Relaxed structures: Sr2AgPdAu8

In Sr2AgPdAu8, a fraction x of the Au atoms was replaced by Ni. Every composition used one cell of 12 atoms with 8 of these sites, and the atoms and the lattice relaxed.

Sr2AgPdAu8 (P-6m2), relaxed in r2SCAN (VASP):
{"group": "P-6m2", "cell": {"a": 5.625, "c": 9.194}, "sites": [["Ag", "1a", 0, 0, 0], ["Au", "1c", "1/3", "2/3", 0], ["Au", "1d", "1/3", "2/3", 0.5], ["Au", "6n", 0.1658, 0.3316, 0.2517], ["Pd", "1b", 0, 0, 0.5], ["Sr", "1e", "2/3", "1/3", 0], ["Sr", "1f", "2/3", "1/3", 0.5]]}

Sr2AgPdAu8 (P-6m2), relaxed in PBEsol (VASP):
{"group": "P-6m2", "cell": {"a": 5.567, "c": 9.097}, "sites": [["Ag", "1a", 0, 0, 0], ["Au", "1c", "1/3", "2/3", 0], ["Au", "1d", "1/3", "2/3", 0.5], ["Au", "6n", 0.1658, 0.3316, 0.2517], ["Pd", "1b", 0, 0, 0.5], ["Sr", "1e", "2/3", "1/3", 0], ["Sr", "1f", "2/3", "1/3", 0.5]]}

Sr2AgPdNi2Au6 (C2), relaxed in PBEsol (VASP):
{"group": "C2", "cell": {"a": 5.306, "b": 9.635, "c": 8.906, "beta": 90.02}, "sites": [["Ag", "2a", 0, 0.6745, 0], ["Au", "2a", 0, 0.3236, 0], ["Au", "2b", 0, 0.3205, 0.5], ["Au", "4c", 0.005, 0.502, 0.7479], ["Au", "4c", 0.2413, 0.7519, 0.2506], ["Ni", "4c", 0.2446, 0.2504, 0.2524], ["Pd", "2b", 0, 0.6753, 0.5], ["Sr", "2a", 0, 0.9993, 0], ["Sr", "2b", 0, 0.9981, 0.5]]}

Sr2AgPdNi4Au4 (C2), relaxed in PBEsol (VASP):
{"group": "C2", "cell": {"a": 5.199, "b": 9.567, "c": 8.523, "beta": 90.15}, "sites": [["Ag", "2a", 0, 0.6753, 0], ["Au", "4c", 0.011, 0.4966, 0.7456], ["Au", "4c", 0.2335, 0.2501, 0.2492], ["Ni", "2a", 0, 0.3243, 0], ["Ni", "2b", 0, 0.3158, 0.5], ["Ni", "4c", 0.2456, 0.7543, 0.2529], ["Pd", "2b", 0, 0.6831, 0.5], ["Sr", "2a", 0, 0.9992, 0], ["Sr", "2b", 0, 0.0003, 0.5]]}

Sr2AgPdNi7Au (P-6m2), spin-polarized, relaxed in PBEsol (VASP):
{"group": "P-6m2", "cell": {"a": 5.138, "c": 8.215}, "sites": [["Ag", "1a", 0, 0, 0], ["Au", "1d", "1/3", "2/3", 0.5], ["Ni", "1c", "1/3", "2/3", 0], ["Ni", "6n", 0.1707, 0.3415, 0.2441], ["Pd", "1b", 0, 0, 0.5], ["Sr", "1e", "2/3", "1/3", 0], ["Sr", "1f", "2/3", "1/3", 0.5]]}

Sr2AgPdNi8 (P-6m2), spin-polarized, relaxed in PBEsol (VASP):
{"group": "P-6m2", "cell": {"a": 5.09, "c": 8.023}, "sites": [["Ag", "1a", 0, 0, 0], ["Ni", "1c", "1/3", "2/3", 0], ["Ni", "1d", "1/3", "2/3", 0.5], ["Ni", "6n", 0.1745, 0.3491, 0.2528], ["Pd", "1b", 0, 0, 0.5], ["Sr", "1e", "2/3", "1/3", 0], ["Sr", "1f", "2/3", "1/3", 0.5]]}
